Relaxed structures from a DFT study of the Si adatom on Mo/Si-terminated A15 Mo3Si(100)

They can include metastable forms and reference structures, such as a clean host or a free molecule. Learned potentials proposed many of the starting structures, and made any amorphous part.

A slab (Mo96Si33), relaxed in r2SCAN with the first 40 atoms held:
129
Lattice="9.7678 -9.7678 0 9.7678 9.7678 0 0 0 24" pbc="T T F"
Mo 9.768 -7.326 6.5
Mo 4.884 -2.442 6.5
Mo 9.768 -2.442 6.5
Mo 14.652 -2.442 6.5
Mo 4.884 2.442 6.5
Mo 9.768 2.442 6.5
Mo 14.652 2.442 6.5
Mo 9.768 7.326 6.5
Si 7.326 -7.326 7.721
Mo 6.105 -4.884 7.721
Mo 8.547 -4.884 7.721
Mo 10.989 -4.884 7.721
Mo 13.431 -4.884 7.721
Si 2.442 -2.442 7.721
Si 7.326 -2.442 7.721
Si 12.21 -2.442 7.721
Mo 1.221 0 7.721
Mo 3.663 0 7.721
Mo 6.105 0 7.721
Mo 8.547 0 7.721
Mo 10.989 0 7.721
Mo 13.431 0 7.721
Mo 15.873 0 7.721
Mo 18.315 0 7.721
Si 2.442 2.442 7.721
Si 7.326 2.442 7.721
Si 12.21 2.442 7.721
Mo 6.105 4.884 7.721
Mo 8.547 4.884 7.721
Mo 10.989 4.884 7.721
Mo 13.431 4.884 7.721
Si 7.326 7.326 7.721
Mo 9.768 -7.326 8.942
Mo 4.884 -2.442 8.942
Mo 9.768 -2.442 8.942
Mo 14.652 -2.442 8.942
Mo 4.884 2.442 8.942
Mo 9.768 2.442 8.942
Mo 14.652 2.442 8.942
Mo 9.768 7.326 8.942
Si 9.767 -9.765 10.114
Mo 7.329 -6.109 10.108
Mo 12.214 -6.111 10.114
Si 9.77 -4.885 10.118
Si 14.652 -4.876 10.107
Mo 7.329 -3.659 10.107
Mo 12.209 -3.66 10.111
Mo 2.437 -1.224 10.106
Mo 7.331 -1.224 10.107
Mo 12.21 -1.223 10.108
Mo 17.093 -1.223 10.108
Si 4.884 -0.01 10.1
Si 9.769 0.002 10.114
Si 14.652 0.003 10.114
Mo 2.443 1.228 10.113
Mo 7.325 1.228 10.113
Mo 12.208 1.228 10.107
Mo 17.096 1.228 10.107
Mo 7.322 3.656 10.114
Mo 12.207 3.659 10.108
Si 9.766 4.883 10.118
Si 14.652 4.881 10.112
Mo 7.327 6.108 10.111
Mo 12.207 6.108 10.107
Mo 4.884 -2.452 11.45
Mo 4.884 2.443 11.405
Mo 9.776 -7.323 11.469
Mo 9.77 -2.44 11.463
Mo 14.652 -2.438 11.451
Mo 9.76 2.444 11.469
Mo 14.652 2.445 11.457
Mo 9.766 7.328 11.463
Si 7.332 -7.323 12.529
Mo 6.099 -4.889 12.52
Mo 8.563 -4.89 12.533
Mo 10.989 -4.877 12.538
Mo 13.442 -4.892 12.528
Si 7.329 -2.451 12.525
Si 12.211 -2.431 12.525
Si 17.093 -2.43 12.525
Mo 1.218 0 12.528
Mo 3.671 -0.008 12.506
Mo 6.096 -0.008 12.506
Mo 8.549 0 12.528
Mo 10.976 0.011 12.531
Mo 13.438 0.009 12.521
Mo 15.865 0.01 12.521
Mo 18.328 0.011 12.53
Si 12.204 2.444 12.529
Mo 6.094 4.876 12.528
Mo 8.547 4.891 12.538
Mo 10.972 4.877 12.533
Mo 13.437 4.879 12.519
Si 12.206 7.317 12.525
Si 12.193 -7.32 12.561
Si 7.343 2.447 12.562
Mo 4.883 2.368 13.828
Mo 9.819 -7.319 14.008
Mo 4.884 -2.474 13.968
Mo 9.769 -2.44 13.989
Mo 14.652 -2.392 13.966
Mo 9.717 2.449 14.008
Mo 14.652 2.449 13.979
Mo 9.767 7.328 13.988
Mo 7.345 -6.084 14.802
Mo 7.33 -3.688 14.803
Mo 12.198 -3.645 14.809
Mo 2.452 -1.212 14.806
Mo 7.316 -1.212 14.806
Mo 12.214 -1.183 14.806
Mo 17.09 -1.182 14.805
Mo 2.504 1.185 14.84
Mo 7.262 1.186 14.841
Mo 12.187 1.211 14.804
Mo 17.117 1.211 14.803
Mo 12.191 3.683 14.802
Mo 7.339 6.125 14.809
Mo 12.206 6.08 14.803
Mo 12.303 -6.062 14.891
Si 14.653 -4.753 14.923
Si 4.884 -0.071 14.914
Mo 7.235 3.708 14.89
Si 14.652 4.871 14.945
Si 9.794 -4.884 14.961
Si 0.023 0.005 14.952
Si 9.745 0.005 14.952
Si 14.652 0.033 14.951
Si 9.744 4.885 14.961
Si 4.896 3.001 16.256

A slab (Mo96Si33), relaxed in r2SCAN with the first 40 atoms held:
129
Lattice="9.7678 -9.7678 0 9.7678 9.7678 0 0 0 24" pbc="T T F"
Mo 9.768 -7.326 6.5
Mo 4.884 -2.442 6.5
Mo 9.768 -2.442 6.5
Mo 14.652 -2.442 6.5
Mo 4.884 2.442 6.5
Mo 9.768 2.442 6.5
Mo 14.652 2.442 6.5
Mo 9.768 7.326 6.5
Si 7.326 -7.326 7.721
Mo 6.105 -4.884 7.721
Mo 8.547 -4.884 7.721
Mo 10.989 -4.884 7.721
Mo 13.431 -4.884 7.721
Si 2.442 -2.442 7.721
Si 7.326 -2.442 7.721
Si 12.21 -2.442 7.721
Mo 1.221 0 7.721
Mo 3.663 0 7.721
Mo 6.105 0 7.721
Mo 8.547 0 7.721
Mo 10.989 0 7.721
Mo 13.431 0 7.721
Mo 15.873 0 7.721
Mo 18.315 0 7.721
Si 2.442 2.442 7.721
Si 7.326 2.442 7.721
Si 12.21 2.442 7.721
Mo 6.105 4.884 7.721
Mo 8.547 4.884 7.721
Mo 10.989 4.884 7.721
Mo 13.431 4.884 7.721
Si 7.326 7.326 7.721
Mo 9.768 -7.326 8.942
Mo 4.884 -2.442 8.942
Mo 9.768 -2.442 8.942
Mo 14.652 -2.442 8.942
Mo 4.884 2.442 8.942
Mo 9.768 2.442 8.942
Mo 14.652 2.442 8.942
Mo 9.768 7.326 8.942
Mo 7.328 -6.11 10.106
Mo 12.21 -6.11 10.111
Si 9.767 -4.884 10.111
Si 14.652 -4.882 10.111
Mo 7.324 -3.658 10.106
Mo 12.209 -3.66 10.106
Mo 2.445 -1.224 10.111
Mo 7.324 -1.225 10.107
Mo 12.21 -1.226 10.106
Mo 17.091 -1.226 10.105
Si 4.881 0 10.123
Si 9.769 0 10.113
Si 14.65 0 10.111
Si 19.532 0 10.103
Mo 2.445 1.224 10.111
Mo 7.324 1.225 10.107
Mo 12.21 1.226 10.106
Mo 17.091 1.226 10.105
Mo 7.324 3.658 10.106
Mo 12.209 3.66 10.106
Si 9.767 4.884 10.111
Si 14.652 4.882 10.111
Mo 7.328 6.11 10.106
Mo 12.21 6.11 10.111
Mo 9.767 -7.326 11.458
Mo 4.882 -2.442 11.454
Mo 9.769 -2.444 11.456
Mo 14.652 -2.441 11.456
Mo 4.882 2.442 11.454
Mo 9.769 2.444 11.456
Mo 14.652 2.441 11.456
Mo 9.767 7.326 11.458
Si 7.326 -7.326 12.525
Si 12.207 -7.326 12.535
Mo 6.096 -4.886 12.519
Mo 8.555 -4.882 12.524
Mo 10.982 -4.885 12.524
Mo 13.44 -4.883 12.522
Si 7.328 -2.443 12.526
Si 12.21 -2.442 12.526
Mo 1.203 0 12.503
Mo 6.1 0 12.529
Mo 8.557 0 12.52
Mo 10.98 0 12.523
Mo 13.439 0 12.52
Mo 15.863 0 12.52
Mo 18.318 0 12.518
Si 7.328 2.443 12.526
Si 12.21 2.442 12.526
Mo 6.096 4.886 12.519
Mo 8.555 4.882 12.524
Mo 10.982 4.885 12.524
Mo 13.44 4.883 12.522
Si 7.326 7.326 12.525
Si 12.207 7.326 12.535
Mo 3.662 0 12.564
Mo 9.777 -7.322 13.982
Mo 4.882 -2.448 13.958
Mo 9.765 -2.436 13.981
Mo 14.656 -2.437 13.982
Mo 4.882 2.448 13.958
Mo 9.765 2.436 13.981
Mo 14.656 2.437 13.982
Mo 9.777 7.322 13.982
Mo 7.327 -6.085 14.8
Mo 12.207 -6.062 14.815
Mo 7.322 -3.679 14.804
Mo 12.214 -3.671 14.806
Mo 7.331 -1.208 14.803
Mo 12.21 -1.201 14.802
Mo 17.1 -1.204 14.801
Mo 7.331 1.208 14.803
Mo 12.21 1.201 14.802
Mo 17.1 1.204 14.801
Mo 7.323 3.679 14.804
Mo 12.214 3.671 14.806
Mo 7.327 6.085 14.8
Mo 12.207 6.063 14.815
Si 9.763 -4.873 14.944
Si 14.659 -4.875 14.943
Mo 2.461 -1.237 14.873
Si 14.655 0 14.944
Si 19.528 0 14.899
Mo 2.461 1.237 14.874
Si 9.763 4.872 14.944
Si 14.659 4.874 14.943
Si 4.917 0 14.964
Si 9.768 0 14.952
Si 3.101 0 16.906

A slab (Mo96Si33), relaxed in r2SCAN with the first 40 atoms held:
129
Lattice="9.7678 -9.7678 0 9.7678 9.7678 0 0 0 24" pbc="T T F"
Mo 9.768 -7.326 6.5
Mo 4.884 -2.442 6.5
Mo 9.768 -2.442 6.5
Mo 14.652 -2.442 6.5
Mo 4.884 2.442 6.5
Mo 9.768 2.442 6.5
Mo 14.652 2.442 6.5
Mo 9.768 7.326 6.5
Si 7.326 -7.326 7.721
Mo 6.105 -4.884 7.721
Mo 8.547 -4.884 7.721
Mo 10.989 -4.884 7.721
Mo 13.431 -4.884 7.721
Si 2.442 -2.442 7.721
Si 7.326 -2.442 7.721
Si 12.21 -2.442 7.721
Mo 1.221 0 7.721
Mo 3.663 0 7.721
Mo 6.105 0 7.721
Mo 8.547 0 7.721
Mo 10.989 0 7.721
Mo 13.431 0 7.721
Mo 15.873 0 7.721
Mo 18.315 0 7.721
Si 2.442 2.442 7.721
Si 7.326 2.442 7.721
Si 12.21 2.442 7.721
Mo 6.105 4.884 7.721
Mo 8.547 4.884 7.721
Mo 10.989 4.884 7.721
Mo 13.431 4.884 7.721
Si 7.326 7.326 7.721
Mo 9.768 -7.326 8.942
Mo 4.884 -2.442 8.942
Mo 9.768 -2.442 8.942
Mo 14.652 -2.442 8.942
Mo 4.884 2.442 8.942
Mo 9.768 2.442 8.942
Mo 14.652 2.442 8.942
Mo 9.768 7.326 8.942
Si 9.766 -9.766 10.111
Mo 7.327 -6.109 10.108
Mo 12.211 -6.112 10.117
Si 4.884 -4.883 10.113
Si 9.768 -4.886 10.116
Mo 7.325 -3.659 10.109
Mo 12.209 -3.662 10.111
Mo 2.442 -1.223 10.107
Mo 7.326 -1.225 10.11
Mo 12.208 -1.227 10.106
Mo 17.092 -1.224 10.105
Si 4.887 -0.001 10.109
Si 9.768 -0.002 10.113
Si 14.649 0.002 10.111
Mo 2.443 1.226 10.118
Mo 7.326 1.226 10.108
Mo 12.208 1.225 10.105
Mo 17.093 1.226 10.107
Mo 7.327 3.657 10.105
Mo 12.209 3.657 10.106
Si 4.887 4.886 10.105
Si 9.77 4.883 10.109
Mo 7.329 6.109 10.104
Mo 12.211 6.11 10.105
Mo 4.875 2.443 11.441
Mo 9.771 -7.325 11.465
Mo 4.879 -2.438 11.458
Mo 9.768 -2.446 11.463
Mo 14.647 -2.439 11.453
Mo 9.772 2.439 11.454
Mo 14.651 2.443 11.455
Mo 9.767 7.324 11.456
Si 7.327 -7.323 12.528
Mo 6.095 -4.878 12.522
Mo 8.556 -4.884 12.531
Mo 10.985 -4.885 12.539
Mo 13.444 -4.892 12.519
Si 7.323 -2.441 12.531
Si 12.206 -2.439 12.527
Si 17.093 -2.438 12.522
Mo 1.206 -0.011 12.525
Mo 3.665 0.011 12.527
Mo 6.091 0.005 12.529
Mo 8.551 -0.002 12.524
Mo 10.974 0.003 12.525
Mo 13.436 0.004 12.52
Mo 15.861 0.001 12.518
Mo 18.32 0 12.524
Si 7.346 2.443 12.524
Si 12.209 2.44 12.526
Mo 6.101 4.894 12.513
Mo 8.557 4.883 12.516
Mo 10.979 4.875 12.522
Mo 13.439 4.882 12.521
Si 12.206 7.318 12.521
Si 12.201 -7.325 12.557
Mo 4.929 2.477 13.93
Mo 9.774 -7.331 14.002
Mo 4.877 -2.455 13.977
Mo 9.758 -2.438 13.989
Mo 14.646 -2.418 13.972
Mo 9.752 2.437 13.983
Mo 14.65 2.444 13.977
Mo 9.757 7.312 13.976
Mo 7.33 -6.081 14.803
Mo 7.316 -3.677 14.807
Mo 12.2 -3.662 14.813
Mo 2.408 -1.269 14.813
Mo 7.311 -1.2 14.81
Mo 12.208 -1.197 14.802
Mo 17.079 -1.204 14.801
Mo 2.402 1.133 14.831
Mo 7.301 1.209 14.823
Mo 12.198 1.201 14.803
Mo 17.1 1.204 14.798
Mo 7.31 3.694 14.8
Mo 12.202 3.669 14.803
Mo 7.32 6.095 14.802
Mo 12.206 6.064 14.802
Mo 12.236 -6.064 14.853
Si 14.652 -4.831 14.927
Si 4.852 -0.019 14.943
Si 9.751 0.001 14.949
Si 14.647 0.015 14.946
Si 9.759 4.875 14.947
Si 14.651 4.874 14.947
Si 9.77 -4.884 14.953
Si 19.513 -0.02 14.951
Si 4.124 2.171 16.315

A slab (Mo96Si33), relaxed in r2SCAN with the first 40 atoms held:
129
Lattice="9.7678 -9.7678 0 9.7678 9.7678 0 0 0 24" pbc="T T F"
Mo 9.768 -7.326 6.5
Mo 4.884 -2.442 6.5
Mo 9.768 -2.442 6.5
Mo 14.652 -2.442 6.5
Mo 4.884 2.442 6.5
Mo 9.768 2.442 6.5
Mo 14.652 2.442 6.5
Mo 9.768 7.326 6.5
Si 7.326 -7.326 7.721
Mo 6.105 -4.884 7.721
Mo 8.547 -4.884 7.721
Mo 10.989 -4.884 7.721
Mo 13.431 -4.884 7.721
Si 2.442 -2.442 7.721
Si 7.326 -2.442 7.721
Si 12.21 -2.442 7.721
Mo 1.221 0 7.721
Mo 3.663 0 7.721
Mo 6.105 0 7.721
Mo 8.547 0 7.721
Mo 10.989 0 7.721
Mo 13.431 0 7.721
Mo 15.873 0 7.721
Mo 18.315 0 7.721
Si 2.442 2.442 7.721
Si 7.326 2.442 7.721
Si 12.21 2.442 7.721
Mo 6.105 4.884 7.721
Mo 8.547 4.884 7.721
Mo 10.989 4.884 7.721
Mo 13.431 4.884 7.721
Si 7.326 7.326 7.721
Mo 9.768 -7.326 8.942
Mo 4.884 -2.442 8.942
Mo 9.768 -2.442 8.942
Mo 14.652 -2.442 8.942
Mo 4.884 2.442 8.942
Mo 9.768 2.442 8.942
Mo 14.652 2.442 8.942
Mo 9.768 7.326 8.942
Si 9.766 -9.766 10.111
Mo 7.327 -6.109 10.108
Mo 12.211 -6.112 10.116
Si 4.884 -4.883 10.113
Si 9.768 -4.886 10.117
Mo 7.325 -3.659 10.109
Mo 12.209 -3.662 10.111
Mo 2.442 -1.223 10.107
Mo 7.326 -1.225 10.11
Mo 12.208 -1.227 10.106
Mo 17.092 -1.224 10.105
Si 4.887 -0.001 10.11
Si 9.768 -0.002 10.113
Si 14.649 0.002 10.111
Mo 2.443 1.226 10.118
Mo 7.326 1.226 10.108
Mo 12.208 1.225 10.105
Mo 17.093 1.226 10.107
Mo 7.327 3.657 10.105
Mo 12.209 3.657 10.106
Si 4.887 4.886 10.105
Si 9.77 4.883 10.109
Mo 7.329 6.109 10.104
Mo 12.211 6.11 10.105
Mo 4.875 2.443 11.44
Mo 9.771 -7.325 11.465
Mo 4.879 -2.438 11.458
Mo 9.768 -2.446 11.463
Mo 14.647 -2.439 11.452
Mo 9.772 2.438 11.454
Mo 14.651 2.443 11.455
Mo 9.767 7.324 11.455
Si 7.327 -7.323 12.528
Mo 6.095 -4.878 12.522
Mo 8.556 -4.884 12.532
Mo 10.986 -4.885 12.54
Mo 13.444 -4.892 12.519
Si 7.323 -2.441 12.531
Si 12.206 -2.438 12.527
Si 17.093 -2.438 12.522
Mo 1.206 -0.011 12.524
Mo 3.665 0.011 12.527
Mo 6.09 0.005 12.529
Mo 8.551 -0.002 12.524
Mo 10.974 0.003 12.525
Mo 13.436 0.004 12.52
Mo 15.861 0.001 12.518
Mo 18.32 0 12.524
Si 7.346 2.443 12.524
Si 12.209 2.44 12.526
Mo 6.102 4.894 12.513
Mo 8.557 4.883 12.516
Mo 10.979 4.875 12.522
Mo 13.439 4.881 12.521
Si 12.206 7.318 12.521
Si 12.201 -7.325 12.557
Mo 4.928 2.478 13.928
Mo 9.775 -7.331 14.002
Mo 4.877 -2.455 13.977
Mo 9.758 -2.438 13.989
Mo 14.647 -2.417 13.972
Mo 9.752 2.437 13.983
Mo 14.651 2.444 13.977
Mo 9.757 7.311 13.976
Mo 7.33 -6.081 14.803
Mo 7.317 -3.678 14.807
Mo 12.2 -3.663 14.813
Mo 2.407 -1.269 14.813
Mo 7.311 -1.2 14.81
Mo 12.208 -1.198 14.802
Mo 17.08 -1.204 14.801
Mo 2.401 1.133 14.831
Mo 7.301 1.209 14.824
Mo 12.198 1.2 14.803
Mo 17.101 1.204 14.797
Mo 7.31 3.694 14.8
Mo 12.202 3.669 14.803
Mo 7.32 6.095 14.802
Mo 12.205 6.064 14.802
Mo 12.239 -6.066 14.854
Si 14.652 -4.83 14.927
Si 4.852 -0.019 14.943
Si 9.751 0.001 14.949
Si 14.647 0.015 14.946
Si 9.759 4.874 14.947
Si 14.651 4.874 14.947
Si 9.771 -4.885 14.953
Si 19.513 -0.021 14.951
Si 4.129 2.161 16.314
